Relaxed structures from a DFT study of these cases:
- Os (P63/mmc)
- pseudomorphic Os on Rh(111)

They can include metastable forms and reference structures, such as a clean host or a free molecule. Learned potentials proposed many of the starting structures, and made any amorphous part.

Whole layers (OsRh8, net moment 0.4 μB), relaxed in r2SCAN+rVV10 with the first 2 atoms held:
9
Lattice="2.6787 0 0 1.3393 2.3198 0 0 0 37.3" pbc="T T F"
Rh 1.339 0.773 2
Rh 2.679 1.547 4.187
Rh 2.679 0.002 6.352
Rh 1.339 0.776 8.552
Rh 2.679 1.55 10.739
Rh 2.679 0.005 12.923
Rh 1.34 0.778 15.113
Rh 2.679 1.552 17.345
Os 2.679 0.006 19.456

Whole layers (OsRh8, net moment 0.4 μB), relaxed in r2SCAN+rVV10 with the first 2 atoms held:
9
Lattice="2.6787 0 0 1.3393 2.3198 0 0 0 37.3" pbc="T T F"
Rh 1.339 0.773 2
Rh 2.679 1.547 4.187
Rh 2.678 0 6.352
Rh 1.339 0.774 8.55
Rh 2.677 1.547 10.74
Rh 2.677 0.001 12.922
Rh 1.337 0.774 15.109
Rh 2.676 1.548 17.333
Os 1.336 0.775 19.447

Whole layers (OsRh8), relaxed in PBEsol with the first 2 atoms held:
9
Lattice="2.673 0 0 1.3365 2.3149 0 0 0 37.2213" pbc="T T F"
Rh 1.337 0.772 1.996
Rh 2.673 1.543 4.178
Rh 1.337 2.315 6.341
Rh 1.336 0.771 8.533
Rh 2.673 1.542 10.715
Rh 1.336 2.313 12.897
Rh 1.336 0.77 15.081
Rh 2.673 1.542 17.306
Os 1.336 2.313 19.417

Whole layers (OsRh8), relaxed in rev-vdW-DF2 with the first 2 atoms held:
9
Lattice="2.6953 0 0 1.3476 2.3342 0 0 0 37.5313" pbc="T T F"
Rh 1.348 0.778 2.012
Rh 2.695 1.556 4.213
Rh 0 0 6.393
Rh 1.348 0.778 8.604
Rh 2.695 1.555 10.805
Rh 1.348 2.333 13.004
Rh 1.347 0.777 15.207
Rh 2.695 1.555 17.449
Os 1.347 2.334 19.575

Whole layers (OsRh8), relaxed in RPBE with the first 2 atoms held:
9
Lattice="2.725 0 0 1.3625 2.36 0 0 0 37.946" pbc="T T F"
Rh 1.363 0.787 2.035
Rh 2.725 1.573 4.26
Rh 2.725 0.001 6.461
Rh 1.363 0.787 8.698
Rh 2.725 1.575 10.923
Rh 2.725 0.001 13.146
Rh 1.363 0.788 15.374
Rh 2.725 1.575 17.646
Os 2.725 0.002 19.778

Whole layers (Os2Rh8, net moment 0.4 μB), relaxed in r2SCAN+rVV10 with the first 2 atoms held:
10
Lattice="2.6787 0 0 1.3393 2.3198 0 0 0 37.3" pbc="T T F"
Rh 1.339 0.773 2
Rh 2.679 1.547 4.187
Rh 0 0 6.354
Rh 1.34 0.774 8.553
Rh 2.679 1.547 10.741
Rh 2.679 0.002 12.924
Rh 1.34 0.777 15.106
Rh 2.679 1.553 17.337
Os 2.679 0.008 19.55
Os 1.34 0.782 21.65

Whole layers (Os2Rh8, net moment 0.5 μB), relaxed in r2SCAN+rVV10 with the first 2 atoms held:
10
Lattice="2.6787 0 0 1.3393 2.3198 0 0 0 37.3" pbc="T T F"
Rh 1.339 0.773 2
Rh 2.679 1.547 4.187
Rh 0 0 6.356
Rh 1.339 0.773 8.553
Rh 2.679 1.546 10.74
Rh 0 0 12.922
Rh 1.339 0.773 15.106
Rh 2.679 1.547 17.346
Os 2.679 0.002 19.515
Os 2.679 1.548 21.595

Whole layers (Os2Rh8), relaxed in PBEsol with the first 2 atoms held:
10
Lattice="2.673 0 0 1.3365 2.3149 0 0 0 37.2213" pbc="T T F"
Rh 1.337 0.772 1.996
Rh 2.673 1.543 4.178
Rh 2.673 0.003 6.34
Rh 1.337 0.777 8.533
Rh 2.674 1.551 10.714
Rh 2.674 0.011 12.893
Rh 1.338 0.785 15.07
Rh 2.675 1.56 17.306
Os 2.675 0.019 19.47
Os 2.676 1.564 21.553

Whole layers (Os2Rh8), relaxed in rev-vdW-DF2 with the first 2 atoms held:
10
Lattice="2.6953 0 0 1.3476 2.3342 0 0 0 37.5313" pbc="T T F"
Rh 1.348 0.778 2.012
Rh 2.695 1.556 4.213
Rh 2.695 0 6.393
Rh 1.347 0.778 8.604
Rh 2.695 1.557 10.804
Rh 2.695 0.001 13.001
Rh 1.347 0.778 15.197
Rh 2.695 1.557 17.45
Os 2.695 0.001 19.63
Os 2.695 1.557 21.723

Whole layers (Os2Rh8), relaxed in RPBE with the first 2 atoms held:
10
Lattice="2.725 0 0 1.3625 2.36 0 0 0 37.946" pbc="T T F"
Rh 1.363 0.787 2.035
Rh 2.725 1.573 4.26
Rh 0 0 6.461
Rh 1.362 0.787 8.698
Rh 2.725 1.573 10.922
Rh 1.362 2.359 13.143
Rh 1.362 0.785 15.363
Rh 2.725 1.571 17.646
Os 1.362 2.357 19.84
Os 2.725 1.571 21.935

Whole layers (Os3Rh8, net moment 0.3 μB), relaxed in r2SCAN+rVV10 with the first 2 atoms held:
11
Lattice="2.6787 0 0 1.3393 2.3198 0 0 0 37.3" pbc="T T F"
Rh 1.339 0.773 2
Rh 2.679 1.547 4.187
Rh 2.679 0.001 6.353
Rh 1.339 0.774 8.551
Rh 2.679 1.548 10.738
Rh 2.679 0.001 12.923
Rh 1.339 0.774 15.104
Rh 2.679 1.546 17.328
Os 1.339 2.318 19.526
Os 2.679 1.545 21.669
Os 1.339 2.318 23.77

Whole layers (Os3Rh8, net moment 0.4 μB), relaxed in r2SCAN+rVV10 with the first 2 atoms held:
11
Lattice="2.6787 0 0 1.3393 2.3198 0 0 0 37.3" pbc="T T F"
Rh 1.339 0.773 2
Rh 2.679 1.547 4.187
Rh 1.339 2.319 6.354
Rh 1.339 0.772 8.552
Rh 2.678 1.545 10.739
Rh 1.339 2.318 12.925
Rh 1.339 0.771 15.107
Rh 2.678 1.544 17.335
Os 1.339 2.318 19.509
Os 2.678 1.544 21.693
Os 1.339 0.771 23.841

Whole layers (Os3Rh8), relaxed in PBEsol with the first 2 atoms held:
11
Lattice="2.673 0 0 1.3365 2.3149 0 0 0 37.2213" pbc="T T F"
Rh 1.337 0.772 1.996
Rh 2.673 1.543 4.178
Rh 1.336 2.314 6.339
Rh 1.336 0.77 8.532
Rh 2.673 1.542 10.714
Rh 1.336 2.313 12.896
Rh 1.336 0.769 15.072
Rh 2.673 1.539 17.289
Os 1.336 2.31 19.484
Os 2.672 1.538 21.629
Os 1.336 2.31 23.732

Whole layers (Os3Rh8), relaxed in rev-vdW-DF2 with the first 2 atoms held:
11
Lattice="2.6953 0 0 1.3476 2.3342 0 0 0 37.5313" pbc="T T F"
Rh 1.348 0.778 2.012
Rh 2.695 1.556 4.213
Rh 1.347 2.332 6.392
Rh 1.347 0.773 8.603
Rh 2.694 1.549 10.804
Rh 1.347 2.325 13.004
Rh 1.347 0.767 15.198
Rh 2.694 1.542 17.433
Os 1.346 2.319 19.644
Os 2.694 1.54 21.799
Os 1.346 2.318 23.913

Whole layers (Os3Rh8), relaxed in RPBE with the first 2 atoms held:
11
Lattice="2.725 0 0 1.3625 2.36 0 0 0 37.946" pbc="T T F"
Rh 1.363 0.787 2.035
Rh 2.725 1.573 4.26
Rh 1.362 2.359 6.46
Rh 1.362 0.785 8.697
Rh 2.725 1.572 10.922
Rh 1.362 2.358 13.146
Rh 1.362 0.785 15.363
Rh 2.725 1.571 17.628
Os 1.362 2.358 19.853
Os 2.725 1.572 22.014
Os 1.362 2.358 24.132

Whole layers (OsRh8, net moment 0.5 μB), relaxed in r2SCAN+rVV10 with the first 2 atoms held:
9
Lattice="2.6787 0 0 1.3393 2.3198 0 0 0 37.3" pbc="T T F"
Rh 1.339 0.773 2
Rh 2.679 1.547 4.187
Rh 0 0 6.356
Rh 1.339 0.773 8.552
Rh 2.679 1.547 10.736
Rh 0 0 12.921
Rh 1.339 0.773 15.165
Os 2.678 1.546 17.317
Rh 1.339 2.319 19.453

Whole layers (OsRh8, net moment 0.3 μB), relaxed in r2SCAN+rVV10 with the first 2 atoms held:
9
Lattice="2.6787 0 0 1.3393 2.3198 0 0 0 37.3" pbc="T T F"
Rh 1.339 0.773 2
Rh 2.679 1.547 4.187
Rh 0 0 6.351
Rh 1.339 0.773 8.548
Rh 2.679 1.547 10.733
Rh 2.678 0 12.915
Rh 1.339 0.773 15.158
Os 2.679 1.547 17.296
Rh 1.339 0.773 19.425

Whole layers (OsRh8), relaxed in PBEsol with the first 2 atoms held:
9
Lattice="2.673 0 0 1.3365 2.3149 0 0 0 37.2213" pbc="T T F"
Rh 1.337 0.772 1.996
Rh 2.673 1.543 4.178
Rh 0 0 6.341
Rh 1.337 0.772 8.532
Rh 2.673 1.543 10.712
Rh 0 0 12.893
Rh 1.336 0.771 15.129
Os 2.673 1.543 17.28
Rh 1.336 2.314 19.41

Whole layers (OsRh8), relaxed in rev-vdW-DF2 with the first 2 atoms held:
9
Lattice="2.6953 0 0 1.3476 2.3342 0 0 0 37.5313" pbc="T T F"
Rh 1.348 0.778 2.012
Rh 2.695 1.556 4.213
Rh 0 0 6.393
Rh 1.348 0.778 8.603
Rh 2.695 1.556 10.801
Rh 0 0 13
Rh 1.348 0.778 15.255
Os 2.695 1.556 17.419
Rh 0 0 19.566

Whole layers (OsRh8), relaxed in RPBE with the first 2 atoms held:
9
Lattice="2.725 0 0 1.3625 2.36 0 0 0 37.946" pbc="T T F"
Rh 1.363 0.787 2.035
Rh 2.725 1.573 4.26
Rh 0 0 6.461
Rh 1.363 0.787 8.696
Rh 2.725 1.573 10.918
Rh 0 0 13.141
Rh 1.363 0.787 15.426
Os 2.725 1.573 17.6
Rh 0 0 19.761
